Relaxed structures from a DFT study of the Si vacancy at the Si core of the Frank partial of vacancy type in SiC (P63mc)

They can include metastable forms and reference structures, such as a clean host or a free molecule. Learned potentials proposed many of the starting structures, and made any amorphous part.

The defect in the dipole's cell (C360Si359, charge -2, net moment 2 μB), relaxed in r2SCAN:
719
Lattice="15.9459 -19.0004 0.0069 16.0182 19.0004 0.1043 0 0 12.3107" pbc="T T T"
Si 19.473 -8.431 0.046
C 14.196 -6.489 0.047
C 21.252 -8.996 0.051
Si 24.798 -8.033 0.066
C 19.481 -6.545 0.064
Si 15.983 -5.929 0.061
Si 21.237 -5.857 0.068
C 16.031 -4.059 0.091
C 21.253 -3.995 0.082
C 10.71 -3.709 0.062
Si 17.798 -3.434 0.093
Si 12.55 -3.337 0.093
Si 22.992 -3.294 0.072
C 17.873 -1.562 0.122
Si 16.136 -0.932 0.137
Si 21.348 -0.899 0.097
C 21.194 0.916 0.115
Si 19.505 1.552 0.128
C 8.987 2.863 0.116
C 14.291 3.411 0.148
C 19.479 3.425 0.115
Si 10.733 3.746 0.146
Si 21.248 3.982 0.103
Si 16.033 4.056 0.133
C 10.688 5.605 0.111
Si 7.117 5.747 0.065
C 21.271 5.85 0.093
C 16.009 5.931 0.111
Si 12.458 6.377 0.111
Si 17.773 6.569 0.103
C 7.127 7.654 0.064
C 12.467 8.255 0.093
C 17.767 8.464 0.087
Si 10.659 8.686 0.085
Si 15.992 9.079 0.087
C 10.662 10.566 0.069
C 12.691 -1.511 0.17
Si 10.981 -0.87 0.224
C 16.121 0.932 0.166
Si 14.389 1.551 0.189
C 11.042 0.918 0.282
Si 9.222 1.023 0.391
Si 6.353 0.23 1.224
C 7.999 -3.32 1.408
Si 4.456 -2.307 1.425
C 4.493 -0.358 1.353
Si 0.788 0.323 1.445
C 25.372 0.351 1.369
C 16.785 -16.753 1.484
C 18.618 -14.2 1.525
C 13.233 -14.041 1.517
Si 15.025 -13.492 1.524
Si 20.404 -13.518 1.549
C 15.042 -11.571 1.547
C 9.728 -11.11 1.527
Si 13.281 -10.83 1.544
C 7.945 -8.392 1.507
Si 11.512 -8.153 1.543
C 6.165 -5.677 1.481
Si 7.97 -5.228 1.466
C 2.629 -2.902 1.456
C 6.348 2.285 1.481
Si 2.661 2.877 1.478
C 20.401 -11.588 1.574
Si 18.607 -10.995 1.563
C 18.599 -9.095 1.579
C 13.265 -8.933 1.557
C 23.925 -8.746 1.603
Si 16.83 -8.456 1.575
Si 22.118 -8.301 1.594
C 16.845 -6.566 1.597
C 22.118 -6.436 1.605
C 11.519 -6.267 1.557
Si 18.613 -5.932 1.605
Si 13.339 -5.834 1.587
Si 23.867 -5.701 1.603
C 18.65 -4.061 1.626
C 13.398 -3.984 1.628
C 23.845 -3.887 1.605
Si 15.184 -3.417 1.634
Si 20.405 -3.393 1.626
Si 9.818 -3.013 1.604
Si 25.487 -2.947 1.606
C 29.113 -2.932 1.591
Si 24.226 -1.04 1.614
C 30.903 -0.306 1.57
Si 27.201 0.534 1.576
Si 22.228 1.494 1.551
C 27.368 2.509 1.603
Si 29.175 3.021 1.605
Si 8.036 3.307 1.629
C 22.089 3.349 1.625
Si 23.893 3.731 1.644
C 8.028 5.218 1.616
C 23.928 5.623 1.616
C 18.641 5.93 1.643
Si 25.745 5.975 1.627
Si 9.776 6.099 1.642
Si 15.127 6.537 1.647
Si 20.423 6.496 1.635
C 9.797 7.983 1.626
Si 7.982 8.378 1.605
C 15.122 8.424 1.63
C 20.417 8.386 1.622
Si 23.994 8.71 1.619
Si 13.329 8.945 1.628
Si 18.658 9.073 1.623
C 13.318 10.844 1.612
C 18.642 10.974 1.608
Si 11.509 11.308 1.606
Si 22.203 11.409 1.606
Si 16.859 11.633 1.608
C 11.495 13.221 1.598
C 16.842 13.555 1.593
Si 13.215 14.096 1.595
Si 18.638 14.172 1.584
Si 14.971 16.757 1.576
C 15.277 -1.554 1.675
C 20.5 -1.534 1.651
Si 13.552 -0.915 1.706
Si 18.744 -0.931 1.66
C 13.565 0.926 1.738
C 18.711 0.931 1.697
Si 16.973 1.562 1.7
C 11.678 3.321 1.696
C 16.897 3.439 1.673
Si 13.41 3.99 1.683
Si 18.651 4.05 1.66
C 13.37 5.842 1.653
C 9.95 -1.181 1.792
Si 11.828 1.506 1.795
C 8.763 -0.071 2.039
C 7.282 -0.562 2.608
Si 7.18 -2.513 2.902
Si 3.564 0.305 2.927
C 14.047 -16.693 3.031
Si 15.87 -16.099 3.03
Si 8.846 -7.857 3.046
C 8.833 -5.953 3.022
Si 5.313 -4.951 3.013
C 5.346 -3.004 2.974
C 1.722 -0.325 2.971
C 3.587 2.237 3.007
Si 5.402 2.908 3.029
C 15.915 -14.172 3.057
Si 17.71 -13.556 3.068
Si 12.364 -13.318 3.059
C 17.718 -11.636 3.095
C 12.381 -11.392 3.078
Si 15.94 -10.97 3.09
Si 21.264 -10.883 3.121
Si 10.632 -10.582 3.068
C 15.936 -9.073 3.108
C 21.252 -8.996 3.128
C 10.599 -8.682 3.075
Si 14.177 -8.368 3.101
Si 19.474 -8.431 3.124
Si 24.798 -8.034 3.143
C 14.197 -6.489 3.124
C 19.483 -6.544 3.141
C 24.8 -6.166 3.143
Si 15.983 -5.928 3.138
Si 21.24 -5.857 3.145
Si 10.661 -5.575 3.095
Si 26.52 -5.25 3.143
C 10.709 -3.709 3.14
Si 23.005 -3.304 3.145
C 26.495 -3.328 3.141
Si 28.163 -2.321 3.131
C 23.175 -1.421 3.143
C 28.097 -0.272 3.112
Si 29.968 0.353 3.114
Si 26.473 3.238 3.15
C 5.383 4.872 3.081
Si 7.117 5.748 3.143
C 7.127 7.655 3.142
C 10.663 10.566 3.146
C 21.304 10.843 3.146
C 15.974 10.982 3.15
Si 14.174 11.557 3.148
Si 19.54 11.583 3.144
C 14.147 13.496 3.136
C 19.529 13.505 3.126
Si 15.928 14.189 3.13
C 15.906 16.117 3.115
Si 17.727 16.751 3.098
C 16.033 -4.059 3.168
C 21.26 -3.994 3.159
Si 17.8 -3.433 3.169
Si 12.549 -3.337 3.17
C 17.876 -1.562 3.195
C 12.69 -1.512 3.247
Si 16.139 -0.935 3.212
Si 21.398 -0.894 3.182
C 16.128 0.93 3.235
C 21.43 0.937 3.222
Si 19.629 1.553 3.213
C 8.987 2.864 3.193
C 24.667 3.065 3.162
C 14.294 3.41 3.224
C 19.507 3.42 3.197
Si 10.732 3.747 3.223
Si 21.275 3.961 3.185
Si 16.037 4.056 3.208
C 26.593 5.217 3.157
C 10.687 5.605 3.188
C 21.283 5.836 3.172
C 16.01 5.931 3.187
Si 23.085 6.31 3.156
Si 12.457 6.377 3.188
Si 17.775 6.567 3.179
C 23.076 8.197 3.156
C 12.467 8.255 3.171
C 17.767 8.462 3.164
Si 10.66 8.686 3.163
Si 21.325 8.947 3.157
Si 15.993 9.078 3.165
Si 10.98 -0.871 3.301
Si 14.394 1.55 3.262
C 11.04 0.918 3.358
Si 9.221 1.022 3.468
Si 6.353 0.23 4.303
C 4.493 -0.358 4.431
Si 7.97 -5.228 4.543
C 7.998 -3.32 4.485
C 2.629 -2.902 4.534
Si 4.456 -2.307 4.503
Si 0.789 0.323 4.525
C 16.785 -16.753 4.563
C 18.618 -14.2 4.603
C 13.235 -14.039 4.594
Si 15.027 -13.49 4.6
Si 20.405 -13.517 4.627
C 15.043 -11.57 4.624
C 9.73 -11.106 4.605
Si 18.607 -10.995 4.64
Si 13.282 -10.828 4.618
C 13.265 -8.932 4.633
C 7.944 -8.391 4.585
Si 11.512 -8.153 4.619
C 11.519 -6.267 4.634
C 6.165 -5.676 4.559
Si 24.248 -1.058 4.645
Si 27.228 0.527 4.648
C 6.348 2.286 4.558
Si 2.661 2.877 4.556
C 20.402 -11.588 4.652
C 18.599 -9.095 4.657
C 23.925 -8.746 4.681
Si 16.83 -8.455 4.653
Si 22.118 -8.301 4.672
C 16.846 -6.566 4.674
C 22.118 -6.436 4.683
Si 18.614 -5.931 4.682
Si 13.339 -5.834 4.664
Si 23.867 -5.704 4.683
C 18.652 -4.06 4.702
C 13.398 -3.984 4.705
C 23.846 -3.89 4.686
Si 15.184 -3.417 4.711
Si 20.406 -3.391 4.699
Si 9.817 -3.013 4.682
Si 25.493 -2.961 4.681
C 29.114 -2.932 4.671
C 15.276 -1.554 4.748
C 20.505 -1.531 4.716
Si 18.748 -0.931 4.729
C 30.905 -0.306 4.652
C 25.404 0.351 4.746
C 18.733 0.932 4.745
C 27.378 2.511 4.681
Si 29.182 3.023 4.677
Si 8.036 3.308 4.707
C 16.901 3.439 4.745
C 22.096 3.354 4.748
Si 23.896 3.762 4.663
Si 18.654 4.049 4.735
C 8.028 5.218 4.694
C 23.928 5.64 4.697
C 13.37 5.842 4.73
C 18.643 5.929 4.718
Si 25.748 5.981 4.691
Si 9.776 6.099 4.719
Si 15.126 6.537 4.723
Si 20.424 6.495 4.708
C 9.797 7.983 4.704
Si 7.982 8.378 4.683
C 15.122 8.424 4.706
C 20.418 8.385 4.697
Si 23.993 8.711 4.695
Si 13.329 8.945 4.706
Si 18.658 9.072 4.699
C 13.318 10.844 4.689
C 18.642 10.974 4.686
Si 11.509 11.308 4.685
Si 22.203 11.409 4.683
Si 16.859 11.633 4.685
C 11.495 13.22 4.677
C 16.842 13.555 4.671
Si 13.216 14.096 4.674
Si 18.638 14.172 4.662
Si 14.973 16.757 4.655
Si 13.551 -0.916 4.781
C 13.565 0.926 4.809
Si 16.984 1.562 4.757
C 11.678 3.321 4.772
Si 13.41 3.991 4.758
C 9.949 -1.181 4.87
Si 11.828 1.506 4.87
Si 22.247 1.508 4.879
C 8.763 -0.071 5.117
C 7.282 -0.562 5.686
Si 7.18 -2.513 5.979
Si 3.564 0.305 6.006
Si 24.496 1.283 6.037
C 14.046 -16.692 6.11
Si 15.87 -16.099 6.108
C 15.915 -14.172 6.135
Si 17.71 -13.556 6.146
Si 12.379 -13.302 6.135
Si 10.634 -10.578 6.144
Si 8.846 -7.856 6.123
C 8.833 -5.952 6.1
Si 5.313 -4.951 6.09
C 5.346 -3.004 6.051
C 1.722 -0.325 6.051
C 3.587 2.237 6.085
Si 5.402 2.908 6.107
C 17.718 -11.636 6.173
C 12.385 -11.384 6.155
Si 15.94 -10.97 6.168
Si 21.264 -10.883 6.199
C 15.936 -9.073 6.185
C 21.252 -8.996 6.206
C 10.6 -8.681 6.153
Si 14.177 -8.368 6.179
Si 19.474 -8.431 6.201
Si 24.798 -8.034 6.222
C 14.196 -6.489 6.201
C 19.482 -6.545 6.219
C 24.8 -6.166 6.223
Si 15.983 -5.929 6.216
Si 21.238 -5.857 6.222
Si 10.661 -5.575 6.172
Si 26.52 -5.251 6.223
C 16.032 -4.058 6.244
C 21.255 -3.995 6.235
C 10.709 -3.709 6.217
Si 17.799 -3.433 6.244
Si 12.55 -3.337 6.247
Si 22.996 -3.299 6.22
C 26.493 -3.326 6.221
Si 28.162 -2.319 6.21
C 23.159 -1.412 6.206
C 28.098 -0.271 6.199
Si 29.967 0.354 6.199
C 24.707 3.106 6.222
Si 26.544 3.318 6.219
C 5.383 4.872 6.159
C 26.605 5.247 6.233
Si 7.117 5.748 6.22
Si 23.077 6.318 6.231
C 7.127 7.655 6.22
C 23.075 8.202 6.235
C 12.467 8.255 6.248
C 17.767 8.463 6.24
Si 10.66 8.686 6.241
Si 21.323 8.949 6.234
Si 15.992 9.078 6.241
C 10.663 10.566 6.225
C 21.303 10.844 6.224
C 15.974 10.982 6.227
Si 14.173 11.557 6.226
Si 19.539 11.583 6.222
C 14.147 13.496 6.214
C 19.529 13.506 6.204
Si 15.928 14.189 6.208
C 15.906 16.117 6.195
Si 17.727 16.75 6.177
C 17.875 -1.561 6.265
C 12.69 -1.511 6.323
Si 16.138 -0.933 6.284
Si 21.364 -0.901 6.27
C 16.127 0.932 6.297
Si 14.393 1.55 6.331
Si 19.544 1.551 6.311
C 8.987 2.864 6.271
C 14.292 3.411 6.298
C 19.488 3.423 6.281
Si 10.732 3.747 6.3
Si 21.254 3.981 6.273
Si 16.035 4.056 6.282
C 10.687 5.605 6.265
C 21.274 5.849 6.253
C 16.009 5.931 6.263
Si 12.458 6.377 6.265
Si 17.774 6.568 6.254
Si 10.981 -0.871 6.378
C 11.04 0.918 6.434
C 21.265 0.921 6.354
Si 9.221 1.023 6.545
Si 6.353 0.23 7.38
C 4.493 -0.358 7.509
C 16.784 -16.753 7.641
C 6.165 -5.676 7.636
Si 7.971 -5.228 7.621
C 7.999 -3.319 7.563
C 2.629 -2.902 7.612
Si 4.457 -2.307 7.581
Si 0.788 0.323 7.604
C 6.348 2.285 7.636
Si 2.661 2.877 7.634
C 18.618 -14.2 7.681
C 13.234 -14.038 7.672
Si 15.028 -13.49 7.678
Si 20.404 -13.518 7.705
C 15.042 -11.57 7.702
C 20.401 -11.588 7.73
C 9.73 -11.102 7.682
Si 18.607 -10.995 7.718
Si 13.283 -10.826 7.697
C 18.598 -9.096 7.734
C 13.266 -8.931 7.712
Si 16.829 -8.456 7.731
C 7.945 -8.389 7.663
Si 22.118 -8.301 7.749
Si 11.512 -8.151 7.697
C 11.519 -6.267 7.712
Si 13.339 -5.833 7.742
Si 24.214 -1.072 7.74
C 30.902 -0.306 7.733
C 25.235 0.485 7.675
Si 27.166 0.531 7.714
C 16.842 13.555 7.749
Si 18.638 14.172 7.74
Si 14.971 16.757 7.734
C 23.924 -8.746 7.759
C 16.844 -6.567 7.752
C 22.117 -6.435 7.76
Si 18.611 -5.933 7.76
Si 23.865 -5.699 7.76
C 18.645 -4.063 7.78
C 13.398 -3.983 7.782
C 23.841 -3.883 7.762
Si 15.185 -3.417 7.788
Si 20.398 -3.399 7.779
Si 9.818 -3.013 7.76
Si 25.488 -2.952 7.761
C 29.111 -2.932 7.75
C 15.277 -1.552 7.824
C 20.483 -1.545 7.798
Si 18.729 -0.932 7.809
C 18.665 0.929 7.832
Si 16.945 1.563 7.839
C 27.367 2.521 7.756
Si 29.181 3.022 7.757
Si 8.037 3.307 7.784
C 11.677 3.322 7.849
C 16.887 3.441 7.824
C 22.085 3.361 7.817
Si 23.878 3.787 7.764
Si 13.409 3.99 7.834
Si 18.638 4.055 7.814
C 8.028 5.218 7.771
C 23.93 5.644 7.768
C 13.37 5.842 7.807
C 18.637 5.934 7.796
Si 25.75 5.993 7.774
Si 9.777 6.099 7.797
Si 15.126 6.537 7.8
Si 20.417 6.504 7.787
C 9.797 7.983 7.782
Si 7.982 8.378 7.761
C 15.122 8.424 7.784
C 20.415 8.391 7.775
Si 23.992 8.715 7.773
Si 13.329 8.945 7.783
Si 18.656 9.075 7.776
C 13.318 10.844 7.767
C 18.641 10.976 7.763
Si 11.509 11.308 7.763
Si 22.203 11.41 7.761
Si 16.858 11.633 7.763
C 11.494 13.221 7.756
Si 13.215 14.096 7.752
C 9.951 -1.18 7.948
Si 13.552 -0.915 7.857
C 13.565 0.927 7.883
Si 11.828 1.507 7.945
Si 22.143 1.505 7.946
C 8.765 -0.07 8.195
C 7.283 -0.561 8.764
C 5.347 -3.004 9.129
Si 7.181 -2.513 9.057
C 1.723 -0.325 9.128
Si 3.565 0.305 9.083
C 14.041 -16.693 9.187
Si 15.868 -16.1 9.186
C 15.914 -14.173 9.213
Si 17.71 -13.557 9.224
Si 12.376 -13.304 9.215
C 12.384 -11.385 9.233
Si 15.94 -10.97 9.246
Si 10.634 -10.577 9.225
C 10.6 -8.68 9.231
Si 8.846 -7.855 9.202
C 8.833 -5.952 9.178
Si 5.313 -4.951 9.168
Si 24.404 1.278 9.195
C 3.587 2.237 9.163
Si 5.402 2.908 9.185
C 5.383 4.872 9.236
C 17.717 -11.637 9.251
Si 21.264 -10.883 9.277
C 15.935 -9.074 9.264
C 21.252 -8.996 9.284
Si 14.177 -8.368 9.257
Si 19.473 -8.432 9.279
Si 24.797 -8.032 9.3
C 14.195 -6.488 9.279
C 19.48 -6.546 9.296
C 24.798 -6.164 9.299
Si 15.982 -5.929 9.294
Si 21.236 -5.86 9.301
Si 10.661 -5.575 9.25
Si 26.517 -5.25 9.301
C 16.03 -4.059 9.322
C 21.251 -3.999 9.314
C 10.71 -3.709 9.295
Si 17.795 -3.435 9.323
Si 12.551 -3.336 9.325
Si 22.989 -3.3 9.302
C 26.487 -3.326 9.299
Si 28.151 -2.321 9.286
C 17.866 -1.564 9.347
C 23.14 -1.412 9.295
Si 21.341 -0.903 9.342
C 28.05 -0.269 9.266
Si 29.948 0.355 9.27
C 8.988 2.863 9.349
C 24.69 3.102 9.297
Si 26.529 3.312 9.302
Si 21.242 3.987 9.348
C 26.6 5.244 9.312
C 10.688 5.605 9.343
Si 7.117 5.748 9.298
C 16.007 5.932 9.342
C 21.27 5.853 9.328
Si 23.075 6.318 9.313
Si 12.458 6.377 9.343
Si 17.771 6.571 9.334
C 7.127 7.654 9.297
C 23.075 8.2 9.312
C 12.467 8.255 9.326
C 17.766 8.465 9.318
Si 10.659 8.687 9.318
Si 21.322 8.95 9.313
Si 15.992 9.079 9.32
C 10.662 10.567 9.302
C 21.304 10.845 9.302
C 15.973 10.982 9.305
Si 14.173 11.557 9.304
Si 19.539 11.584 9.299
C 14.147 13.496 9.292
C 19.529 13.506 9.282
Si 15.927 14.189 9.286
C 15.906 16.116 9.272
Si 17.727 16.75 9.254
C 12.693 -1.51 9.401
Si 16.131 -0.932 9.364
C 16.106 0.932 9.383
C 21.186 0.915 9.405
Si 14.38 1.551 9.413
Si 19.491 1.552 9.38
C 14.286 3.411 9.378
C 19.476 3.426 9.354
Si 10.733 3.746 9.378
Si 16.028 4.058 9.362
Si 10.983 -0.87 9.456
C 11.044 0.918 9.513
Si 9.224 1.023 9.623
Si 6.354 0.23 10.458
C 7.999 -3.319 10.641
C 4.494 -0.358 10.586
C 16.783 -16.753 10.718
C 13.232 -14.039 10.749
C 7.944 -8.391 10.741
C 6.165 -5.676 10.714
Si 7.971 -5.228 10.699
C 2.63 -2.903 10.689
Si 4.457 -2.307 10.658
Si 0.785 0.323 10.677
C 6.349 2.285 10.714
Si 2.66 2.877 10.711
C 18.617 -14.2 10.758
Si 15.026 -13.491 10.757
Si 20.404 -13.518 10.782
C 15.042 -11.57 10.78
C 20.401 -11.588 10.807
C 9.729 -11.104 10.76
Si 18.606 -10.995 10.796
Si 13.282 -10.827 10.776
C 18.598 -9.096 10.812
C 13.265 -8.931 10.79
C 23.924 -8.746 10.836
Si 16.829 -8.457 10.808
Si 22.118 -8.301 10.828
Si 11.512 -8.152 10.776
C 16.843 -6.568 10.83
C 22.117 -6.435 10.838
C 11.52 -6.267 10.79
Si 18.61 -5.934 10.838
Si 13.339 -5.833 10.82
Si 23.864 -5.698 10.839
C 23.839 -3.882 10.841
Si 9.818 -3.013 10.837
Si 25.483 -2.945 10.84
C 29.109 -2.93 10.825
Si 24.203 -1.063 10.831
C 30.897 -0.306 10.802
C 25.227 0.486 10.762
Si 27.155 0.527 10.808
C 27.364 2.517 10.833
Si 29.177 3.02 10.835
C 8.029 5.218 10.849
C 23.928 5.639 10.848
Si 7.982 8.378 10.838
C 13.317 10.844 10.845
C 18.641 10.976 10.841
Si 11.508 11.308 10.84
Si 22.203 11.41 10.839
Si 16.858 11.633 10.841
C 11.493 13.222 10.832
C 16.842 13.555 10.826
Si 13.214 14.097 10.829
Si 18.639 14.172 10.818
Si 14.969 16.757 10.809
C 18.643 -4.064 10.858
C 13.398 -3.983 10.861
Si 15.185 -3.416 10.867
Si 20.396 -3.401 10.857
C 15.278 -1.552 10.907
C 20.476 -1.549 10.875
Si 13.552 -0.914 10.939
Si 18.724 -0.932 10.888
C 18.645 0.928 10.911
Si 22.138 1.492 10.918
Si 16.933 1.563 10.921
Si 8.037 3.307 10.862
C 11.677 3.321 10.929
C 16.883 3.442 10.902
C 22.078 3.362 10.877
Si 23.871 3.779 10.851
Si 13.409 3.99 10.916
Si 18.635 4.057 10.891
C 13.37 5.842 10.886
C 18.636 5.935 10.874
Si 25.748 5.989 10.857
Si 9.777 6.099 10.875
Si 15.126 6.537 10.88
Si 20.417 6.504 10.867
C 9.797 7.982 10.859
C 15.122 8.424 10.863
C 20.415 8.391 10.854
Si 23.992 8.712 10.853
Si 13.329 8.945 10.862
Si 18.656 9.075 10.855
C 9.951 -1.18 11.025
C 13.566 0.928 10.97
Si 11.828 1.507 11.027
C 8.765 -0.07 11.272
C 7.283 -0.561 11.841
Si 7.181 -2.513 12.135
Si 5.313 -4.951 12.246
C 5.347 -3.004 12.207
C 1.721 -0.325 12.203
Si 3.564 0.305 12.16
C 3.587 2.237 12.24
C 14.041 -16.692 12.265
Si 15.867 -16.1 12.264
C 15.913 -14.173 12.291
Si 17.709 -13.557 12.301
Si 12.374 -13.306 12.294
C 17.717 -11.637 12.328
C 12.384 -11.387 12.31
Si 15.94 -10.971 12.324
Si 10.632 -10.581 12.304
C 15.935 -9.074 12.342
C 10.599 -8.682 12.309
Si 14.177 -8.369 12.335
Si 8.846 -7.856 12.279
C 8.833 -5.953 12.256
Si 10.661 -5.575 12.328
C 28.082 -0.27 12.341
Si 29.958 0.354 12.345
Si 5.402 2.908 12.262
C 5.383 4.872 12.314
C 15.905 16.117 12.348
Si 17.726 16.75 12.331
Si 21.264 -10.883 12.354
C 24.8 -6.165 12.375
Si 26.517 -5.247 12.377
C 26.488 -3.323 12.375
Si 28.156 -2.317 12.363
C 23.146 -1.407 12.385
Si 24.413 1.27 12.353
C 24.7 3.096 12.373
Si 26.531 3.306 12.381
C 26.602 5.24 12.391
Si 23.078 6.309 12.397
C 23.075 8.196 12.39
Si 21.323 8.947 12.391
C 21.304 10.843 12.38
C 15.973 10.982 12.383
Si 14.173 11.557 12.381
Si 19.539 11.583 12.377
C 14.147 13.496 12.368
C 19.529 13.505 12.36
Si 15.927 14.189 12.363
